Relaxed crystal structures

Cr2Sn2S5 (P-3m1), relaxed in r2SCAN+rVV10:
{"group": "P-3m1", "cell": {"a": 3.545, "c": 16.298}, "sites": [["Cr", "2d", "1/3", "2/3", 0.3363], ["Sn", "2d", "1/3", "2/3", 0.1185], ["S", "1a", 0, 0, 0], ["S", "2c", 0, 0, 0.2488], ["S", "2d", "1/3", "2/3", 0.5916]]}

Cr2Sn2S5 (P-1), relaxed in r2SCAN+rVV10:
{"group": "P-1", "cell": {"a": 6.883, "b": 6.888, "c": 23.166, "alpha": 90.02, "beta": 89.54, "gamma": 119.43}, "sites": [["Cr", "1d", 0.5, 0, 0], ["Cr", "1c", 0, 0.5, 0], ["Cr", "2i", -0.0096, 0.0041, 0.1156], ["Cr", "2i", 0.4884, 0.506, 0.1183], ["Cr", "2i", 0.5031, -0.017, 0.1244], ["Cr", "2i", 0.0101, 0.49, 0.1245], ["S", "2i", 0.1659, 0.3349, 0.0587], ["S", "2i", 0.6692, 0.3275, 0.0614], ["S", "2i", 0.1689, 0.8278, 0.0606], ["S", "2i", 0.6623, 0.8313, 0.0587], ["S", "2i", 0.3261, 0.1633, 0.1715], ["S", "2i", 0.8303, 0.1588, 0.1794], ["S", "2i", 0.3304, 0.66, 0.1818], ["S", "2i", 0.8294, 0.6661, 0.1715], ["Sn", "2i", 0.0011, -0.0052, 0.2767], ["Sn", "2i", 0.66, 0.3357, 0.2782], ["S", "2i", 0.3355, 0.0429, 0.3479], ["S", "2i", -0.0487, 0.2894, 0.344], ["S", "2i", 0.7066, 0.6661, 0.3478], ["Sn", "2i", 0.6552, -0.001, 0.4199], ["Sn", "2i", 0.0004, 0.6593, 0.4208], ["Sn", "2i", 0.3331, 0.3411, 0.4221], ["S", "1b", 0, 0, 0.5], ["S", "2i", 0.3375, 0.6647, 0.5217]]}

Cr2Sn2S5 (Pc), relaxed in r2SCAN+rVV10:
{"group": "Pc", "cell": {"a": 5.709, "b": 43.507, "c": 5.865, "beta": 89.64}, "sites": [["Cr", "2a", -0.0002, 0.0205, -0.0032], ["Cr", "2a", -0.0002, 0.0572, 0.4968], ["Cr", "2a", 0.4999, 0.0573, 0.4968], ["Cr", "2a", -0.0003, 0.0976, -0.0032], ["Cr", "2a", -0.0003, 0.1343, 0.4967], ["Cr", "2a", 0.0012, 0.1755, -0.0044], ["Cr", "2a", 0.4997, 0.1743, -0.0008], ["Cr", "2a", 0, 0.211, 0.5], ["S", "2a", 0.2432, 0.0188, 0.3285], ["S", "2a", 0.7563, 0.0187, 0.6652], ["S", "2a", 0.2429, 0.0588, 0.827], ["S", "2a", 0.7566, 0.0588, 0.1666], ["S", "2a", 0.2435, 0.0959, 0.328], ["S", "2a", 0.756, 0.0959, 0.6656], ["S", "2a", 0.2401, 0.1364, 0.8286], ["S", "2a", 0.7592, 0.1363, 0.1652], ["S", "2a", 0.2408, 0.1733, 0.3269], ["S", "2a", 0.7586, 0.1731, 0.6679], ["S", "2a", 0.2525, 0.2126, 0.829], ["S", "2a", 0.7454, 0.2116, 0.1725], ["S", "2a", 0.2185, 0.2562, 0.3352], ["S", "2a", 0.7648, 0.2529, 0.6735], ["Sn", "2a", 0.1825, 0.2724, 0.7533], ["Sn", "2a", 0.659, 0.2689, 0.2586], ["Sn", "2a", 0.0257, 0.3344, 0.0976], ["Sn", "2a", 0.5296, 0.3349, 0.6004], ["S", "2a", 0.4983, 0.3439, 0.0464], ["S", "2a", 0.0017, 0.3421, 0.554], ["S", "2a", -0.0024, 0.3943, 0.0517], ["S", "2a", 0.5008, 0.3939, 0.5476], ["Sn", "2a", 0.5326, 0.403, 0.094], ["Sn", "2a", 0.0324, 0.4019, 0.5985], ["Sn", "2a", 0.1967, 0.4661, 0.254], ["Sn", "2a", 0.6961, 0.4662, 0.7542], ["S", "2a", 0.2301, 0.4744, 0.8007], ["S", "2a", 0.7296, 0.4745, 0.2999]]}

Cr2Sn2S5 (P-1), relaxed in r2SCAN+rVV10:
{"group": "P-1", "cell": {"a": 5.735, "b": 11.078, "c": 5.921, "alpha": 90.85, "beta": 90.96, "gamma": 81.84}, "sites": [["Cr", "1a", 0, 0, 0], ["Cr", "1d", 0.5, 0, 0], ["Cr", "2i", -0.0395, 0.148, 0.5141], ["S", "2i", 0.2415, 0.0011, 0.3294], ["S", "2i", 0.2059, 0.1509, 0.8441], ["S", "2i", 0.7117, 0.1438, 0.1816], ["S", "2i", 0.1351, 0.3283, 0.3588], ["S", "2i", 0.6841, 0.3172, 0.6728], ["Sn", "2i", 0.0827, 0.3923, 0.7772], ["Sn", "2i", 0.5568, 0.3709, 0.2541]]}

Cr2Sn2S5 (Pnma), relaxed in r2SCAN+rVV10:
{"group": "Pnma", "cell": {"a": 15.141, "b": 3.634, "c": 13.808}, "sites": [["Cr", "4c", 0.0348, 0.25, 0.0932], ["Cr", "4c", 0.0872, 0.75, 0.302], ["S", "4c", 0.2049, 0.75, 0.4208], ["S", "4c", 0.1499, 0.25, 0.2109], ["S", "4c", 0.0983, 0.75, 0.0037], ["S", "4c", 0.0294, 0.25, -0.1879], ["S", "4c", -0.0184, 0.75, -0.3997], ["Sn", "4c", 0.1246, 0.25, 0.5481], ["Sn", "4c", 0.3154, 0.25, 0.3372]]}

Cr2Sn2S5 (C2/m), relaxed in r2SCAN+rVV10:
{"group": "C2/m", "cell": {"a": 12.357, "b": 7.138, "c": 10.657, "beta": 118.8}, "sites": [["Cr", "2a", 0, 0, 0], ["Cr", "2b", 0, 0.5, 0], ["Cr", "4e", 0.25, 0.25, 0], ["Sn", "4i", 0.0796, 0, 0.3882], ["Sn", "4i", 0.3166, 0, 0.3339], ["S", "4h", 0, 0.2445, 0.5], ["S", "4i", 0.1098, 0, 0.8633], ["S", "4i", 0.3879, 0, 0.1373], ["S", "8j", 0.1407, 0.2501, 0.1382]]}

Cr2Sn2S5 (Pc), relaxed in r2SCAN+rVV10:
{"group": "Pc", "cell": {"a": 6.145, "b": 39.717, "c": 6.044, "beta": 91.01}, "sites": [["S", "2a", 0.893, 0.0211, 0.109], ["S", "2a", 0.3946, 0.021, 0.8887], ["Cr", "2a", 0.5322, 0.0322, 0.248], ["Cr", "2a", 0.0321, 0.032, 0.7518], ["S", "2a", 0.7429, 0.0552, 0.5504], ["S", "2a", 0.2428, 0.0546, 0.4491], ["Cr", "2a", 0.9537, 0.0779, 0.2479], ["Cr", "2a", 0.4536, 0.0777, 0.7512], ["S", "2a", 0.5918, 0.0891, 0.1102], ["S", "2a", 0.0933, 0.0889, 0.8911], ["S", "2a", 0.0914, 0.1308, 0.3904], ["S", "2a", 0.5897, 0.1307, 0.6108], ["Cr", "2a", 0.452, 0.1421, 0.25], ["Cr", "2a", 0.952, 0.1418, 0.7491], ["S", "2a", 0.2419, 0.1663, 0.947], ["S", "2a", 0.7418, 0.1657, 0.0518], ["Cr", "2a", 0.0342, 0.1875, 0.2533], ["Cr", "2a", 0.5341, 0.1876, 0.7461], ["S", "2a", 0.3916, 0.1986, 0.3886], ["S", "2a", 0.8895, 0.1982, 0.6079], ["S", "2a", 0.9599, 0.245, 0.171], ["S", "2a", 0.4606, 0.2454, 0.8263], ["Sn", "2a", 0.5456, 0.2575, 0.2323], ["Sn", "2a", 0.0417, 0.2567, 0.7609], ["Sn", "2a", 0.6767, 0.3244, 0.5957], ["Sn", "2a", 0.179, 0.3257, 0.1014], ["S", "2a", 0.2372, 0.3334, 0.5355], ["S", "2a", 0.7406, 0.3324, 0.0437], ["S", "2a", 0.7408, 0.3889, 0.5399], ["S", "2a", 0.2406, 0.3893, 0.0367], ["Sn", "2a", 0.1756, 0.3975, 0.5946], ["Sn", "2a", 0.6781, 0.3968, 0.0986], ["Sn", "2a", 0.5477, 0.4638, 0.7259], ["Sn", "2a", 1.0479, 0.4639, 0.2263], ["S", "2a", 0.4835, 0.4719, 0.2846], ["S", "2a", 0.9834, 0.4721, 0.7853]]}

Cr2Sn2S5 (P2/c), relaxed in r2SCAN+rVV10:
{"group": "P2/c", "cell": {"a": 9.968, "b": 6.088, "c": 6.247, "beta": 98.84}, "sites": [["Cr", "4g", 0.0903, 0.2495, 0.4786], ["Sn", "4g", 0.3681, 0.2473, 0.024], ["S", "2e", 0, 0.5541, 0.25], ["S", "4g", 0.1354, 0.1046, 0.1388], ["S", "4g", 0.3209, 0.3476, 0.6072]]}

Cr2Sn2S5 (P1), relaxed in r2SCAN+rVV10:
{"group": "P1", "cell": {"a": 6.235, "b": 39.947, "c": 6.043, "alpha": 89.56, "beta": 89.32, "gamma": 88.67}, "sites": [["Cr", "1a", 0.535, 0.0335, 0.25], ["Cr", "1a", 0.0351, 0.0335, 0.751], ["Cr", "1a", 0.9387, 0.0766, 0.2486], ["Cr", "1a", 0.439, 0.0766, 0.7491], ["Cr", "1a", 0.5759, 0.1436, 0.2449], ["Cr", "1a", 0.0757, 0.1436, 0.7438], ["Cr", "1a", -0.0185, 0.1874, 0.2444], ["Cr", "1a", 0.4815, 0.1875, 0.7402], ["Cr", "1a", 0.8987, 0.9662, 0.2554], ["Cr", "1a", 0.3987, 0.9662, 0.7545], ["Cr", "1a", 0.495, 0.9231, 0.2569], ["Cr", "1a", 0.9949, 0.9231, 0.7564], ["Cr", "1a", 0.8577, 0.8561, 0.2606], ["Cr", "1a", 0.3578, 0.8561, 0.7616], ["Cr", "1a", 0.4523, 0.8122, 0.2616], ["Cr", "1a", 0.9518, 0.8124, 0.765], ["S", "1a", 0.8832, 0.0211, 0.1007], ["S", "1a", 0.3818, 0.0212, 0.9032], ["S", "1a", 0.7369, 0.0548, 0.5544], ["S", "1a", 0.237, 0.0553, 0.445], ["S", "1a", 0.5924, 0.0888, 0.0956], ["S", "1a", 0.0911, 0.0889, 0.8993], ["S", "1a", 0.9221, 0.1316, 0.3964], ["S", "1a", 0.4237, 0.1316, 0.5951], ["S", "1a", 0.7791, 0.1658, 0.9386], ["S", "1a", 0.2792, 0.1653, 0.0479], ["S", "1a", 0.6257, 0.1993, 0.3829], ["S", "1a", 0.1271, 0.1991, 0.5983], ["S", "1a", 0.0487, 0.2442, 0.1575], ["S", "1a", 0.5469, 0.2447, 0.8197], ["S", "1a", 0.5506, 0.9786, 0.4048], ["S", "1a", 0.052, 0.9785, 0.6022], ["S", "1a", 0.6968, 0.9449, 0.9511], ["S", "1a", 0.1968, 0.9444, 0.0605], ["S", "1a", 0.8413, 0.9109, 0.41], ["S", "1a", 0.3427, 0.9108, 0.6063], ["S", "1a", 0.5113, 0.868, 0.1092], ["S", "1a", 1.0101, 0.8681, 0.9105], ["S", "1a", 0.6544, 0.834, 0.5668], ["S", "1a", 0.1544, 0.8344, 0.4575], ["S", "1a", 0.8076, 0.8004, 0.1221], ["S", "1a", 0.3063, 0.8005, 0.9072], ["S", "1a", 0.3863, 0.7551, 0.3469], ["S", "1a", 0.8858, 0.7554, 0.6852], ["Sn", "1a", 0.4551, 0.2571, 0.2227], ["Sn", "1a", 0.9577, 0.2564, 0.7496], ["Sn", "1a", 0.9746, 0.7427, 0.2787], ["Sn", "1a", 0.4749, 0.7439, 0.7486], ["Sn", "1a", 0.3138, 0.3234, 0.585], ["Sn", "1a", 0.8107, 0.3247, 0.0916], ["S", "1a", 0.7457, 0.3325, 0.5248], ["S", "1a", 0.2433, 0.3313, 0.0335], ["S", "1a", 0.234, 0.3872, 0.5265], ["S", "1a", 0.7349, 0.3877, 0.0233], ["Sn", "1a", 0.8032, 0.3959, 0.5813], ["Sn", "1a", 0.3007, 0.395, 0.0851], ["Sn", "1a", 0.4196, 0.4614, 0.7101], ["Sn", "1a", 0.9217, 0.4617, 0.2076], ["S", "1a", 0.4883, 0.4691, 0.2673], ["S", "1a", -0.0125, 0.4699, 0.7669], ["S", "1a", 0.4764, 0.5249, 0.7647], ["S", "1a", -0.0199, 0.5252, 0.2618], ["Sn", "1a", 0.4124, 0.5321, 0.1987], ["Sn", "1a", 0.9093, 0.5337, 0.7054], ["Sn", "1a", 0.7682, 0.6, 0.0659], ["Sn", "1a", 0.2611, 0.6018, 0.5145], ["S", "1a", 0.1872, 0.6101, 0.0848], ["S", "1a", 0.6878, 0.6087, 0.4913], ["S", "1a", 0.6836, 0.6632, -0.0114], ["S", "1a", 0.1789, 0.6653, 0.5812], ["Sn", "1a", 0.2587, 0.6738, 0.0083], ["Sn", "1a", 0.7526, 0.6713, 0.5646]]}

Cr2Sn2S5 (P2/c), relaxed in HSE06+D3:
{"group": "P2/c", "cell": {"a": 9.752, "b": 6.026, "c": 6.243, "beta": 98.33}, "sites": [["Cr", "4g", 0.0956, 0.2497, 0.4834], ["Sn", "4g", 0.3768, 0.2386, 0.0216], ["S", "2e", 0, 0.5538, 0.25], ["S", "4g", 0.1377, 0.1076, 0.138], ["S", "4g", 0.3294, 0.3528, 0.6121]]}

Cr2Sn2S5 (Pnma), relaxed in HSE06+D3:
{"group": "Pnma", "cell": {"a": 14.929, "b": 3.608, "c": 13.606}, "sites": [["Cr", "4c", 0.035, 0.25, 0.0929], ["Cr", "4c", 0.089, 0.75, 0.3032], ["S", "4c", 0.2074, 0.75, 0.4233], ["S", "4c", 0.1525, 0.25, 0.2096], ["S", "4c", 0.0993, 0.75, 0.0039], ["S", "4c", 0.0296, 0.25, -0.1887], ["S", "4c", -0.0193, 0.75, -0.4018], ["Sn", "4c", 0.1275, 0.25, 0.551], ["Sn", "4c", 0.3171, 0.25, 0.3339]]}

Cr2Sn2S5 (Pbcm), relaxed in r2SCAN+rVV10:
{"group": "Pbcm", "cell": {"a": 5.931, "b": 18.276, "c": 7.112}, "sites": [["Cr", "4a", 0, 0, 0], ["Cr", "4d", 0.5007, 0.0046, 0.25], ["Sn", "4d", 0.1039, 0.1881, 0.25], ["Sn", "4d", 0.4449, 0.8176, 0.25], ["S", "4c", 0.8332, 0.25, 0], ["S", "4d", 0.1516, 0.5724, 0.25], ["S", "4d", 0.1698, 0.9298, 0.25], ["S", "8e", 0.3377, 0.0729, 0.5031]]}
